Relaxed structures from a DFT study of SiH3OC(CF3)(CHC(CF3)(O)) adsorbed on Cu(111)

They can include metastable forms and reference structures, such as a clean host or a free molecule. Learned potentials proposed many of the starting structures, and made any amorphous part.

A slab (C5Cu100F6H4O2Si), relaxed in rev-vdW-DF2 with the first 50 atoms held:
118
Lattice="12.7551 0 0 -6.3776 11.0463 0 0 0 25" pbc="T T F"
Cu 1.275 0.736 6
Cu 3.826 0.736 6
Cu 6.378 0.736 6
Cu 8.929 0.736 6
Cu 11.48 0.736 6
Cu 0 2.946 6
Cu 2.551 2.946 6
Cu 5.102 2.946 6
Cu 7.653 2.946 6
Cu 10.204 2.946 6
Cu -1.276 5.155 6
Cu 1.275 5.155 6
Cu 3.826 5.155 6
Cu 6.378 5.155 6
Cu 8.929 5.155 6
Cu -2.551 7.364 6
Cu 0 7.364 6
Cu 2.551 7.364 6
Cu 5.102 7.364 6
Cu 7.653 7.364 6
Cu -3.827 9.573 6
Cu -1.276 9.573 6
Cu 1.275 9.573 6
Cu 3.826 9.573 6
Cu 6.378 9.573 6
Cu 0 0 8.083
Cu 2.551 0 8.083
Cu 5.102 0 8.083
Cu 7.653 0 8.083
Cu 10.204 0 8.083
Cu -1.276 2.209 8.083
Cu 1.276 2.209 8.083
Cu 3.826 2.209 8.083
Cu 6.378 2.209 8.083
Cu 8.929 2.209 8.083
Cu -2.551 4.418 8.083
Cu 0 4.418 8.083
Cu 2.551 4.418 8.083
Cu 5.102 4.418 8.083
Cu 7.653 4.418 8.083
Cu -3.827 6.628 8.083
Cu -1.276 6.628 8.083
Cu 1.275 6.628 8.083
Cu 3.826 6.628 8.083
Cu 6.378 6.628 8.083
Cu -5.102 8.837 8.083
Cu -2.551 8.837 8.083
Cu 0 8.837 8.083
Cu 2.551 8.837 8.083
Cu 5.102 8.837 8.083
Cu -0.014 1.466 10.149
Cu 2.547 1.478 10.13
Cu 5.099 1.485 10.136
Cu 7.66 1.472 10.147
Cu 1.267 3.684 10.135
Cu 3.824 3.689 10.132
Cu 6.367 3.69 10.129
Cu -2.562 5.889 10.148
Cu -0.01 5.891 10.142
Cu 2.547 5.896 10.138
Cu 5.094 5.898 10.133
Cu 7.642 5.896 10.142
Cu -3.835 8.1 10.144
Cu -1.286 8.102 10.148
Cu 1.266 8.103 10.141
Cu -2.562 10.313 10.14
Cu -0.008 10.321 10.14
Cu 10.22 1.463 10.236
Cu -1.301 3.674 10.168
Cu 8.939 3.665 10.17
Cu 3.816 8.119 10.155
Cu 6.368 8.136 10.18
Cu -5.135 10.302 10.178
Cu 2.554 10.315 10.173
Cu 5.093 10.313 10.254
Cu 3.834 0.743 12.189
Cu 6.326 0.742 12.194
Cu 8.865 0.744 12.231
Cu 1.338 0.758 12.155
Cu 0.016 2.985 12.172
Cu 2.561 2.972 12.179
Cu 5.08 2.959 12.206
Cu 7.586 2.983 12.18
Cu -1.295 5.173 12.2
Cu 1.261 5.162 12.197
Cu 3.808 5.154 12.195
Cu 6.36 5.16 12.197
Cu 8.905 5.181 12.202
Cu 2.502 7.333 12.188
Cu 5.092 7.331 12.154
Cu -2.563 7.366 12.214
Cu -0.03 7.359 12.206
Cu 7.654 7.359 12.21
Cu -3.808 9.563 12.199
Cu -1.303 9.571 12.21
Cu 1.194 9.56 12.183
Cu 10.173 2.967 12.316
Cu 3.741 9.544 12.253
Cu 11.609 0.761 12.361
Cu 6.419 9.551 12.397
H 8.547 0.468 13.783
H 10.201 3.108 13.962
O 3.877 9.126 14.217
Si 9.535 1.677 14.345
C 11.981 0.523 14.409
C 6.027 10.149 14.537
C 5.091 9.105 14.632
F 1.529 1.171 14.714
F 0.01 2.743 14.932
F 4.891 6.74 15.008
H -5.747 9.966 14.983
O 10.75 0.803 15.062
C 0.244 1.416 15.12
H 8.636 2.127 15.44
F 6.831 7.644 15.467
C 5.492 7.868 15.46
F 0.23 1.213 16.458
F 5.102 8.041 16.744

A slab (C5Cu100F6H4O2Si), relaxed in rev-vdW-DF2 with the first 50 atoms held:
118
Lattice="12.7551 0 0 -6.3776 11.0463 0 0 0 25" pbc="T T F"
Cu 1.275 0.736 6
Cu 3.826 0.736 6
Cu 6.378 0.736 6
Cu 8.929 0.736 6
Cu 11.48 0.736 6
Cu 0 2.946 6
Cu 2.551 2.946 6
Cu 5.102 2.946 6
Cu 7.653 2.946 6
Cu 10.204 2.946 6
Cu -1.276 5.155 6
Cu 1.275 5.155 6
Cu 3.826 5.155 6
Cu 6.378 5.155 6
Cu 8.929 5.155 6
Cu -2.551 7.364 6
Cu 0 7.364 6
Cu 2.551 7.364 6
Cu 5.102 7.364 6
Cu 7.653 7.364 6
Cu -3.827 9.573 6
Cu -1.276 9.573 6
Cu 1.275 9.573 6
Cu 3.826 9.573 6
Cu 6.378 9.573 6
Cu 0 0 8.083
Cu 2.551 0 8.083
Cu 5.102 0 8.083
Cu 7.653 0 8.083
Cu 10.204 0 8.083
Cu -1.276 2.209 8.083
Cu 1.276 2.209 8.083
Cu 3.826 2.209 8.083
Cu 6.378 2.209 8.083
Cu 8.929 2.209 8.083
Cu -2.551 4.418 8.083
Cu 0 4.418 8.083
Cu 2.551 4.418 8.083
Cu 5.102 4.418 8.083
Cu 7.653 4.418 8.083
Cu -3.827 6.628 8.083
Cu -1.276 6.628 8.083
Cu 1.275 6.628 8.083
Cu 3.826 6.628 8.083
Cu 6.378 6.628 8.083
Cu -5.102 8.837 8.083
Cu -2.551 8.837 8.083
Cu 0 8.837 8.083
Cu 2.551 8.837 8.083
Cu 5.102 8.837 8.083
Cu -0.001 1.479 10.145
Cu 10.194 1.478 10.141
Cu -1.278 3.686 10.14
Cu 6.378 3.688 10.147
Cu -2.547 5.885 10.14
Cu -0.002 5.886 10.145
Cu 2.542 5.897 10.144
Cu 5.093 5.901 10.138
Cu 7.662 5.897 10.133
Cu -3.821 8.098 10.136
Cu -1.276 8.095 10.135
Cu 1.266 8.103 10.144
Cu 3.82 8.107 10.148
Cu 6.376 8.104 10.144
Cu -5.103 10.313 10.14
Cu 2.543 10.313 10.143
Cu 5.095 10.315 10.147
Cu 2.56 1.479 10.177
Cu 5.091 1.468 10.221
Cu 7.621 1.482 10.195
Cu 1.29 3.674 10.17
Cu 3.831 3.679 10.177
Cu 8.906 3.674 10.172
Cu -2.551 10.324 10.157
Cu -0.007 10.329 10.17
Cu 1.23 0.726 12.185
Cu 8.939 0.726 12.185
Cu 11.465 0.744 12.201
Cu -0.015 2.956 12.207
Cu 5.119 3.05 12.193
Cu 10.21 2.958 12.196
Cu -1.278 5.156 12.213
Cu 1.265 5.168 12.213
Cu 3.814 5.225 12.202
Cu 8.938 5.185 12.202
Cu 6.387 5.256 12.158
Cu -2.551 7.352 12.205
Cu -0.002 7.35 12.212
Cu 2.539 7.379 12.214
Cu 5.091 7.401 12.211
Cu 7.653 7.384 12.205
Cu -3.854 9.534 12.182
Cu -1.283 9.508 12.183
Cu 1.287 9.549 12.21
Cu 3.822 9.582 12.215
Cu 6.358 9.576 12.201
Cu 6.383 0.647 12.309
Cu 3.758 0.66 12.284
Cu 2.537 2.974 12.259
Cu 7.673 3.002 12.267
O 6.29 2.84 13.923
C 3.773 1.141 14.273
O 3.417 2.529 14.308
C 6.285 1.609 14.434
C 5.163 0.796 14.561
F 8.656 1.748 14.846
H 4.099 4.916 14.751
F 1.51 0.622 14.885
H -1.056 10.865 15.022
C 2.815 0.39 15.183
F -3.36 10.097 15.157
C 7.482 1.257 15.319
Si 3.727 3.686 15.516
F 1.256 10.968 15.49
H 2.461 3.915 16.262
H 4.815 3.217 16.41
F 2.968 0.787 16.488
F 7.313 1.804 16.553

A slab (C5Cu100F6H4O2Si), relaxed in rev-vdW-DF2 with the first 50 atoms held:
118
Lattice="12.7551 0 0 -6.3776 11.0463 0 0 0 25" pbc="T T F"
Cu 1.275 0.736 6
Cu 3.826 0.736 6
Cu 6.378 0.736 6
Cu 8.929 0.736 6
Cu 11.48 0.736 6
Cu 0 2.946 6
Cu 2.551 2.946 6
Cu 5.102 2.946 6
Cu 7.653 2.946 6
Cu 10.204 2.946 6
Cu -1.276 5.155 6
Cu 1.275 5.155 6
Cu 3.826 5.155 6
Cu 6.378 5.155 6
Cu 8.929 5.155 6
Cu -2.551 7.364 6
Cu 0 7.364 6
Cu 2.551 7.364 6
Cu 5.102 7.364 6
Cu 7.653 7.364 6
Cu -3.827 9.573 6
Cu -1.276 9.573 6
Cu 1.275 9.573 6
Cu 3.826 9.573 6
Cu 6.378 9.573 6
Cu 0 0 8.083
Cu 2.551 0 8.083
Cu 5.102 0 8.083
Cu 7.653 0 8.083
Cu 10.204 0 8.083
Cu -1.276 2.209 8.083
Cu 1.276 2.209 8.083
Cu 3.826 2.209 8.083
Cu 6.378 2.209 8.083
Cu 8.929 2.209 8.083
Cu -2.551 4.418 8.083
Cu 0 4.418 8.083
Cu 2.551 4.418 8.083
Cu 5.102 4.418 8.083
Cu 7.653 4.418 8.083
Cu -3.827 6.628 8.083
Cu -1.276 6.628 8.083
Cu 1.275 6.628 8.083
Cu 3.826 6.628 8.083
Cu 6.378 6.628 8.083
Cu -5.102 8.837 8.083
Cu -2.551 8.837 8.083
Cu 0 8.837 8.083
Cu 2.551 8.837 8.083
Cu 5.102 8.837 8.083
Cu 2.546 1.476 10.146
Cu 10.205 1.475 10.146
Cu 3.821 3.682 10.146
Cu 6.375 3.683 10.149
Cu 8.929 3.683 10.147
Cu -2.552 5.89 10.149
Cu -0.001 5.891 10.148
Cu 2.547 5.888 10.143
Cu 5.1 5.891 10.15
Cu -3.828 8.102 10.15
Cu -1.277 8.099 10.144
Cu 3.826 8.102 10.146
Cu 6.377 8.103 10.149
Cu -5.105 10.313 10.149
Cu -2.553 10.312 10.145
Cu 5.101 10.314 10.149
Cu -0.001 1.476 10.15
Cu 5.107 1.469 10.16
Cu 7.645 1.472 10.16
Cu -1.276 3.684 10.151
Cu 1.272 3.682 10.151
Cu 7.652 5.892 10.151
Cu 1.271 8.112 10.165
Cu 0.009 10.314 10.181
Cu 2.542 10.306 10.168
Cu 1.268 0.741 12.216
Cu 3.808 0.74 12.2
Cu 11.479 0.742 12.212
Cu 8.94 0.754 12.195
Cu -0.005 2.949 12.216
Cu 2.544 2.949 12.215
Cu 5.089 2.961 12.204
Cu 7.652 2.963 12.206
Cu 10.203 2.953 12.213
Cu -1.281 5.156 12.218
Cu 1.268 5.155 12.213
Cu 3.821 5.155 12.211
Cu 6.373 5.159 12.215
Cu 8.925 5.159 12.213
Cu 2.552 7.349 12.184
Cu -2.557 7.361 12.205
Cu -0.013 7.355 12.209
Cu 5.102 7.363 12.208
Cu 7.647 7.366 12.21
Cu -3.836 9.577 12.208
Cu -1.296 9.566 12.192
Cu 3.84 9.572 12.201
Cu 6.378 9.576 12.213
Cu 6.368 0.752 12.255
Cu 1.285 9.565 12.294
H 6.592 0.703 14.158
O 1.523 9.711 14.651
F -3.19 7.931 15.277
O -1.27 9.815 15.305
Si 5.902 0.269 15.436
C 1.493 8.696 15.378
F 3.888 8.716 15.355
F 2.908 6.761 15.464
H 4.75 1.179 15.665
C -0.944 8.592 15.702
C 0.3 8.043 15.824
C 2.825 8.063 15.844
C -2.179 7.819 16.163
F -1.919 6.51 16.346
H 0.38 7.055 16.275
H 6.814 0.228 16.609
F 2.896 8.091 17.2
F -2.616 8.327 17.345
